Relaxed structures: amorphous As12Te50S38

A learned potential made each cell by melting and quenching, and DFT then relaxed it at 0 K.

A cell of the glass, with its volume free (12 As, 38 S and 50 Te atoms), relaxed in r2SCAN+rVV10:
100
Lattice="14.6449 0 0 0 14.6449 0 0 0 14.6449" pbc="T T T"
S 8.851 2.948 0.043
As 0.674 9.5 0.426
Te 11.538 0.854 0.558
Te 5.836 14.371 0.829
Te 9.308 11.95 0.927
S 3.303 4.951 1.052
S 7.327 5.852 1.125
S 1.076 7.364 1.056
S 4.9 12.236 1.191
Te 13.034 4.191 1.3
Te 12.924 13.415 1.496
S 11.083 5.632 1.594
S 5.469 9.138 1.948
S 11.806 7.455 2.003
Te 3.711 1.455 2.095
As 8.133 2.368 2.081
S 13.867 9.988 2.148
Te 6.11 4.06 2.308
S 1.611 12.413 2.506
Te 7.961 13.594 3.131
Te 5.995 11.235 3.232
Te 1.096 2.113 3.392
S 9.744 3.286 3.384
Te 5.565 7.512 3.672
Te 8.718 9.733 3.744
As 0.709 10.775 3.769
Te 2.197 4.671 4.039
Te 13.372 7.058 3.959
S 5.081 1.989 4.094
As 2.961 13.476 4.066
S 12.867 4.798 4.403
Te 2.971 7.76 4.569
Te 9.696 12.084 4.85
S 13.887 12.144 4.858
Te 12.132 0.562 5.191
Te 9.6 1.697 5.201
Te 5.864 14.479 5.239
S 8.729 6.324 5.41
As 10.105 8.066 5.523
S 3.094 11.711 5.485
Te 1.444 0.344 5.681
Te 12.501 10.397 5.752
As 11.824 4.604 6.52
Te 2.022 4.291 6.802
Te 6.146 11.959 6.951
S 4.38 4.841 7.19
S 12.282 6.658 7.232
Te 0.518 7.406 7.155
As 7.437 6.414 7.333
Te 3.087 8.549 7.35
S 7.141 3.081 7.393
S 13.637 3.632 7.454
S 7.449 8.658 7.516
S 9.449 9.02 7.49
Te 2.049 12.6 7.592
Te 12.911 1.199 7.846
As 4.928 2.769 7.909
S 8.087 1.372 8.04
Te 13.812 9.698 8.066
Te 8.469 12.371 8.458
S 9.05 5.7 8.713
Te 12.614 12.868 8.739
Te 4.568 13.56 8.97
Te 9.93 2.186 9.789
Te 12.47 5.821 9.788
S 4.895 3.046 10.195
Te 7.258 14.159 10.215
Te 1.951 9.039 10.304
Te 0.36 13.021 10.365
S 11.299 7.794 10.492
Te 3.156 6.591 10.663
Te 1.057 2.851 10.794
As 6.731 4.257 10.844
Te 9.022 6.985 10.814
Te 4.175 10.822 10.97
Te 11.057 13.193 11.124
Te 13.831 0.938 11.198
S 8.159 2.579 11.417
Te 4.299 0.315 11.75
S 11.69 10.93 11.691
S 8.039 10.719 11.759
S 11.515 2.533 11.958
Te 6.36 12.509 12.311
Te 11.65 4.869 12.504
S 1.974 5.979 12.652
S 5.781 8.055 12.786
Te 2.535 13.145 12.848
S 5.974 4.28 12.997
S 4.415 9.528 13.093
Te 2.208 3.074 13.401
S 13.747 9.078 13.476
S 9.483 8.039 13.594
S 13.669 4.998 13.753
Te 7.681 9.439 13.763
As 8.015 4.926 13.873
As 12.367 10.849 13.885
Te 9.36 14.082 13.921
S 13.851 12.581 14.034
Te 1.452 0.61 14.483
As 3.027 6.82 14.629

A cell of the glass, with its volume free (12 As, 38 S and 50 Te atoms), relaxed in r2SCAN+rVV10:
100
Lattice="14.6026 0 0 0 14.6026 0 0 0 14.6026" pbc="T T T"
S 1.414 1.301 0.087
Te 8.261 11.526 0.085
Te 5.624 4.221 0.411
Te 12.564 2.902 0.789
Te 14.557 5.324 0.815
S 6.164 8.525 0.944
Te 4.967 1.493 0.983
S 9.043 1.77 1.142
S 1.279 12.371 1.168
S 1.313 7.25 1.54
Te 10.701 0.072 1.699
Te 3.486 6.008 1.701
As 14.086 11.106 1.864
Te 12.547 8.038 2.024
S 7.675 4.509 2.345
S 4.956 9.103 2.428
Te 10.372 9.726 2.354
S 4.362 12.828 2.528
Te 8.686 12.855 2.49
Te 0.356 3.5 2.837
S 11.106 4.279 2.791
S 12.862 12.757 2.881
Te 8.692 7.61 2.985
As 2.478 11.621 2.961
As 9.074 2.971 3.061
As 0.066 14.165 3.231
Te 5.774 11.149 3.567
Te 3.004 3.649 3.857
Te 6.312 1.278 4.3
S 2.617 1.313 4.488
S 1.292 12.767 4.582
S 13.577 0.662 4.89
Te 11.921 4.009 5.078
S 7.977 8.812 5.119
As 1.446 6.95 5.331
S 1.62 9.148 5.446
Te 13.789 10.085 5.444
S 11.109 10.701 5.42
As 6.115 7.603 5.516
S 9.332 14.19 5.483
Te 12.693 7.531 5.677
Te 6.907 13.746 5.998
Te 9.63 5.135 6.141
Te 5.957 3.283 6.155
Te 0.944 1.2 6.337
S 5.061 9.293 6.636
S 0.521 3.378 6.73
S 3.17 6.275 6.768
S 14.47 6.595 6.954
S 6.811 6.235 7.234
Te 10.97 14.011 7.183
Te 8.407 2.831 7.414
Te 10.757 10.649 7.738
Te 7.986 10.924 7.659
S 1.865 12.054 7.958
Te 3.705 8.058 8.232
Te 10.329 7.513 8.424
Te 11.709 1.819 8.459
Te 6.713 0.508 8.935
Te 3.606 0.593 8.874
Te 14.359 12.664 9.009
S 3.663 3.426 9.119
Te 7.543 7.636 9.072
S 3.384 12.68 9.152
S 13.694 8.955 9.388
Te 13.56 5.139 9.641
Te 7.056 4.355 10.215
As 0.481 7.317 10.226
Te 7.758 12.003 10.225
As 10.215 0.671 10.409
Te 1.087 0.936 10.407
S 11.301 13.278 10.634
Te 2.066 3.507 10.768
As 14.043 10.714 10.844
Te 10.894 9.027 10.879
Te 10.048 4.568 11.055
Te 6.53 1.901 11.428
S 1.61 10.564 11.353
S 5.399 5.699 11.483
Te 8.311 9.611 11.675
S 12.579 4.694 11.761
S 5.292 13.164 12.112
S 0.127 7.367 12.383
S 10.983 1.284 12.469
S 3.099 7.761 12.73
As 11.268 13.658 12.924
S 6.144 6.541 13.16
Te 7.436 13.706 13.199
Te 14.417 2.494 13.309
Te 5.035 9.133 13.286
As 1.588 9.331 13.321
Te 3.279 13.67 13.314
S 13.492 13.345 13.388
As 3.366 1.686 13.546
Te 9.339 4.397 13.697
Te 11.949 7.573 13.928
Te 12.979 11.051 14.053
S 3.207 4.626 14.337
Te 9.241 7.102 14.294
S 3.479 10.648 14.267

A cell of the glass, with its volume free (12 As, 38 S and 50 Te atoms), relaxed in r2SCAN+rVV10:
100
Lattice="14.592 0 0 0 14.592 0 0 0 14.592" pbc="T T T"
Te 3.726 2.783 0.133
Te 14.002 3.559 0.364
Te 4.924 6.57 0.594
Te 9.386 13.514 0.75
Te 0.735 0.986 0.942
Te 10.971 9.577 0.884
S 1.431 8.087 1.053
S 8.613 5.27 1.226
S 4.76 0.818 1.309
S 11.428 2.586 1.326
Te 5.748 12.061 1.421
S 1.841 9.914 1.83
Te 10.794 5.409 2.148
S 14.555 10.78 2.148
Te 11.382 11.925 2.22
S 5.153 8.302 2.335
S 2.214 13.078 2.543
Te 1.89 6.276 2.66
Te 6.367 4.424 2.928
Te 7.507 8.38 2.964
As 3.367 0.384 3.09
Te 14.073 5.01 3.084
Te 10.878 8.099 3.241
S 14.126 0.536 3.293
S 7.88 1.171 3.747
S 2.985 3.595 3.976
S 14.41 11.422 4.064
S 11.111 0.059 4.279
As 0.778 13.58 4.255
S 4.905 13.81 4.269
S 4.524 4.837 4.508
Te 8.448 3.47 4.64
As 9.03 14.136 4.883
Te 11.462 2.506 5.124
Te 7.559 6.616 5.189
Te 5.565 1.218 5.459
S 2.358 8.764 5.581
S 10.567 10.836 5.843
As 2.002 2.762 5.91
Te 14.096 6.133 5.915
Te 13.315 8.791 6.137
As 4.32 9.772 6.25
S 8.625 11.05 6.289
S 3.274 1.038 6.576
Te 11.609 5.182 6.707
As 0.982 10.099 6.776
S 9.022 0.423 6.957
Te 9.443 7.729 7.079
Te 12.26 12.195 7.091
Te 13.027 1.183 7.248
S 2.782 4.455 7.244
S 3.424 11.551 7.288
S 8.182 9.706 7.831
Te 6.988 13.983 7.845
S 5.794 3.289 7.966
Te 0.564 13.671 8.072
S 14.18 3.038 8.196
S 4.663 8.72 8.264
S 9.494 3.766 8.456
As 3.697 3.083 8.823
S 1.177 9.238 8.877
Te 11.815 8.508 9.166
As 3.244 10.159 9.325
As 2.713 6.37 9.522
As 6.964 2.116 9.578
As 12.703 4.18 9.616
S 10.824 2.841 9.697
Te 8.126 5.494 9.701
Te 12.129 11.246 9.715
Te 8.488 12.702 9.861
Te 4.31 13.944 9.982
S 0.592 5.805 10.207
S 3.889 4.71 10.468
S 12.669 14.18 10.645
Te 0.522 14.265 10.694
S 5.203 1.414 10.925
S 7.274 3.788 11.186
Te 6.198 8.051 11.215
Te 5.529 11.822 11.336
Te 9.101 0.31 11.447
As 1.039 3.863 11.364
Te 10.037 8.666 11.398
S 13.408 3.314 11.639
Te 3.418 8.034 11.557
Te 10.396 6.028 12.166
Te 14.131 8.122 12.365
S 3.593 11.243 12.743
Te 13.027 10.53 12.975
Te 12.032 13.882 13.045
S 2.218 1.472 13.394
Te 7.273 0.177 13.569
Te 7.144 6.735 13.604
Te 10.459 2.787 13.74
Te 1.57 5.01 13.736
S 9.09 11.784 13.728
Te 14.425 12.941 14.006
Te 12.368 6.593 14.147
Te 3.86 13.167 14.21
Te 7.171 10.356 14.547
Te 7.851 2.769 14.589

A cell of the glass, with its volume free (12 As, 38 S and 50 Te atoms), relaxed in r2SCAN+rVV10:
100
Lattice="14.6018 0 0 0 14.6018 0 0 0 14.6018" pbc="T T T"
S 0.561 14.119 0.028
As 13.689 9.039 0.182
Te 8.127 8.46 0.259
As 6.348 1.724 0.451
Te 5.607 5.499 0.486
As 4.517 10.826 0.475
Te 8.589 4.152 0.561
Te 10.441 11.602 0.578
As 1.19 11.997 0.675
S 4.802 0.102 0.972
Te 1.432 6.206 0.985
Te 1.75 3.047 1.128
S 1.1 8.792 1.089
S 4.867 3.344 1.216
Te 13.518 2.834 1.36
Te 9.774 6.571 1.393
S 10.477 2.896 1.56
Te 8.092 13.033 1.837
S 6.191 6.53 2.606
Te 11.837 8.78 3.102
S 13.006 12.371 3.142
Te 12.96 6.263 3.24
S 7.714 3.256 3.318
Te 5.637 14.282 3.267
S 9.659 14.075 3.362
As 4.146 6.668 3.646
As 9.857 2.706 3.711
S 0.886 3.942 3.723
Te 7.736 10.341 3.758
S 3.915 12.848 3.848
Te 14.595 0.823 4.049
Te 4.65 10.14 4.217
S 14.551 12.92 4.334
Te 0.994 8.517 4.422
Te 10.963 12.271 4.538
S 4.407 4.621 4.557
Te 10.582 5.271 4.761
S 3.259 1.722 4.94
S 8.634 8.204 4.851
S 12.59 1.328 5.005
S 2.262 10.338 5.207
S 5.114 7.902 5.293
As 2.404 3.858 5.354
Te 7.187 2.65 5.747
Te 12.128 9.328 5.799
S 1.723 0.815 5.887
S 9.725 8.682 6.445
Te 1.217 6.662 6.516
Te 8.324 11.323 6.585
Te 12.672 4.753 6.707
Te 8.199 4.957 6.796
Te 6.753 13.619 6.775
Te 8.924 0.797 7.256
Te 3.362 8.208 7.7
Te 11.594 2.502 7.932
Te 2.128 12.586 8.07
Te 5.118 10.686 8.381
Te 14.328 13.969 8.408
S 2.886 2.932 8.749
S 12.07 8.981 8.74
As 0.392 10.777 8.786
Te 5.725 5.801 9.161
Te 11.055 6.458 9.197
S 2.352 4.819 9.268
Te 5.254 0.096 9.436
Te 14.451 5.066 9.475
Te 7.422 8.694 9.477
Te 8.72 11.317 9.585
Te 9.781 3.869 9.667
Te 10.353 14.171 9.735
S 6.345 3.553 9.902
Te 1.753 8.727 9.9
Te 11.454 10.802 10.121
S 13.83 3.15 10.75
Te 4.322 2.434 10.781
Te 4.014 10.9 10.931
S 14.597 11.372 10.974
As 14.348 13.663 11.027
Te 9.205 7.289 11.165
S 1.909 14.28 11.254
Te 8.385 0.664 11.373
Te 4.59 6.646 11.613
Te 5.813 13.021 11.793
S 10.394 3.574 12.07
As 5.654 8.983 12.344
S 11.603 5.083 12.669
As 13.682 4.082 12.835
S 6.303 2.13 12.905
Te 1.441 6.777 12.866
S 13.828 7.73 12.875
Te 9.932 9.65 13.062
S 1.862 2.451 13.325
As 2.37 0.215 13.444
S 9.558 0.654 13.586
S 13.02 2.119 13.737
Te 11.387 13.763 13.703
S 2.892 11.801 13.756
S 6.354 11.434 13.991
S 14.009 11.228 14.11
S 4.33 8.722 14.164

A cell of the glass, with its volume free (12 As, 38 S and 50 Te atoms), relaxed in r2SCAN+rVV10:
100
Lattice="14.6549 0 0 0 14.6549 0 0 0 14.6549" pbc="T T T"
Te 7.386 8.031 0.039
Te 4.517 10.243 0.014
Te 6.182 12.606 0.136
Te 0.045 12.713 0.109
Te 5.445 5.376 0.304
Te 8.46 1.563 0.532
Te 3.541 3.378 0.695
Te 11.648 1.567 1.52
Te 13.52 7.171 1.602
Te 7.878 3.936 1.742
S 1.196 9.44 1.822
Te 3.81 13.385 1.839
Te 11.518 5.262 1.917
S 0.541 2.955 1.956
Te 11.217 13.456 2.03
As 2.009 4.744 2.282
Te 7.21 7.273 2.692
Te 7.899 14.285 2.873
S 12.681 10.427 2.982
As 0.254 11.155 2.989
Te 5.388 0.525 3.365
S 9.257 8.416 3.505
S 1.744 13.876 3.459
S 8.977 10.404 3.617
S 12.789 8.521 3.657
S 0.259 2.187 3.808
As 1.371 8.315 3.844
S 12.681 4.666 4.026
S 3.184 4.043 4.08
S 3.562 7.751 4.065
S 1.934 1.072 4.277
Te 11.086 2.801 4.711
Te 5.256 9.393 4.664
S 1.053 10.267 4.954
S 7.424 5.11 5.396
Te 9.812 5.254 5.353
As 3.796 12.274 5.584
Te 8.881 1.01 5.825
Te 2.296 5.28 5.938
Te 8.228 11.035 5.947
Te 10.82 13.316 6.102
Te 13.373 14.409 6.191
S 5.632 13.339 6.42
S 4.151 10.257 6.632
Te 12.265 10.477 6.619
S 13.775 6.876 6.81
As 13.394 4.626 6.871
S 0.869 3.71 7.087
S 2.241 13.188 7.078
Te 9.78 9.273 7.347
S 5.674 3.04 7.456
Te 3.083 0.672 7.641
As 6.899 4.941 7.608
Te 4.932 6.728 7.636
S 9.129 2.263 7.955
Te 13.168 1.213 8.52
As 7.043 1.598 8.573
S 1.065 10.604 8.623
As 5.354 12.639 8.565
Te 6.61 8.622 8.829
S 7.604 12.759 8.852
S 12.932 4.724 9.104
S 1.503 6.448 9.086
As 13.9 6.842 9.085
Te 13.393 10.045 9.178
S 4.541 14.597 9.475
As 10.319 14.026 9.646
Te 9.927 6.258 9.847
S 12.542 14.188 10.133
S 10.414 11.866 10.448
S 3.191 3.276 10.462
Te 2.061 11.547 10.574
Te 5.233 4.66 10.721
S 11.218 8.136 10.659
Te 1.176 14.195 10.917
Te 7.579 7.132 10.974
Te 8.09 11.464 10.967
Te 7.058 2.668 11.058
S 1.742 6.484 11.091
S 9.275 0.302 11.493
Te 3.908 8.287 11.554
Te 10.508 2.369 12.037
S 0.277 3.197 11.963
As 2.187 4.332 12.152
Te 13.167 7.31 12.215
S 14.578 9.399 12.156
S 5.473 10.074 12.438
S 11.937 4.895 12.581
Te 5.765 14.491 12.741
Te 13.251 11.375 12.857
Te 2.294 13.909 13.373
Te 12.522 1.119 13.489
As 13.699 4.106 13.757
S 0.215 6.051 13.992
Te 10.539 13.179 13.957
Te 9.733 6.64 14.092
Te 3.4 7.424 14.106
Te 9.149 10.745 14.103
S 6.09 1.539 14.404
Te 11.383 8.926 14.465

A cell of the glass, with its volume free (12 As, 38 S and 50 Te atoms), relaxed in r2SCAN+rVV10:
100
Lattice="14.4826 0 0 0 14.4826 0 0 0 14.4826" pbc="T T T"
S 11.495 3.057 0.229
Te 6.538 13.9 0.274
S 11.246 6.803 0.59
S 6.892 10.377 0.757
Te 2.572 12.182 1.015
S 8.886 14.355 1.145
As 6.209 5.653 1.245
Te 14.385 1.245 1.323
S 14.201 4.807 1.298
As 5.624 2.372 1.519
S 3.595 1.333 1.573
As 7.79 8.535 1.619
S 8.412 4.844 1.945
Te 11.661 9.203 1.899
S 0.838 3.304 2.149
Te 1.267 7.684 2.218
Te 11.881 12.046 2.375
S 5.939 7.603 2.506
S 4.971 4.343 2.579
Te 9.148 12.577 2.856
Te 5.847 12.48 3.026
S 1.044 9.866 3.32
Te 12.17 0.951 3.361
Te 10.866 3.331 3.609
Te 8.929 9.585 3.892
Te 8.298 2.487 4.238
S 1 6.372 4.352
As 13.215 6.126 4.519
Te 2.424 0.178 4.72
S 12.667 8.373 4.702
Te 5.213 0.123 4.769
Te 6.708 10.614 5.207
S 14.246 2.695 5.272
As 0.236 9.2 5.312
Te 7.125 5.445 5.525
Te 13.842 11.724 5.497
Te 3.796 7.327 5.7
Te 9.53 6.665 5.839
Te 2.368 3.23 6.285
S 2.789 11.072 6.345
Te 12.355 0.17 6.559
S 13.075 5.678 6.695
Te 12.576 3.105 6.849
S 5.842 7.179 6.843
Te 11.02 10.774 6.823
Te 9.684 13.961 6.902
Te 8.653 2.041 6.955
S 1.633 14.311 6.971
Te 4.99 2.899 7.193
As 1.162 12.129 7.447
Te 2.157 5.837 7.576
Te 8.484 9.624 7.8
S 6.59 13.045 7.816
As 4.249 10.541 8.098
S 13.816 8.677 8.326
Te 10.177 5.597 8.417
As 4.668 13.993 8.486
S 7.698 5.3 8.848
Te 12.537 10.64 9.125
S 3.231 8.928 9.249
S 3.611 5.602 9.436
S 3.738 12.172 9.565
Te 7.721 11.675 9.69
Te 4.361 3.16 9.937
Te 13.319 6.978 9.902
Te 8.135 1.628 10.177
Te 9.882 8.508 10.222
Te 1.745 2.005 10.407
Te 11.256 13.452 10.359
S 5 0.55 10.458
Te 10.823 1.971 10.48
S 0.267 3.771 10.581
Te 1.537 10.025 10.73
S 7.34 5.458 10.829
S 10.269 4.463 11.226
Te 13.879 13.884 11.231
As 7.445 7.714 11.274
S 9.316 10.41 11.537
Te 0.947 7.591 11.762
S 12.048 5.128 11.973
Te 7.67 13.898 11.992
S 4.931 10.815 12.518
As 12.973 3.263 12.946
S 4.661 7.612 12.93
Te 13.755 10.244 13.1
Te 3.701 13.216 13.148
Te 10.215 13.596 13.135
S 8.145 7.375 13.383
As 10.455 7.95 13.387
Te 5.808 3.352 13.514
S 3.447 4.506 13.484
Te 2.594 1.446 13.807
S 8.301 2.36 13.774
S 0.136 4.684 13.796
Te 13.372 12.936 13.834
Te 9.443 4.367 14.211
S 3.757 6.329 14.341
As 4.817 9.564 14.275
Te 1.756 9.784 14.429
S 10.392 9.961 14.423
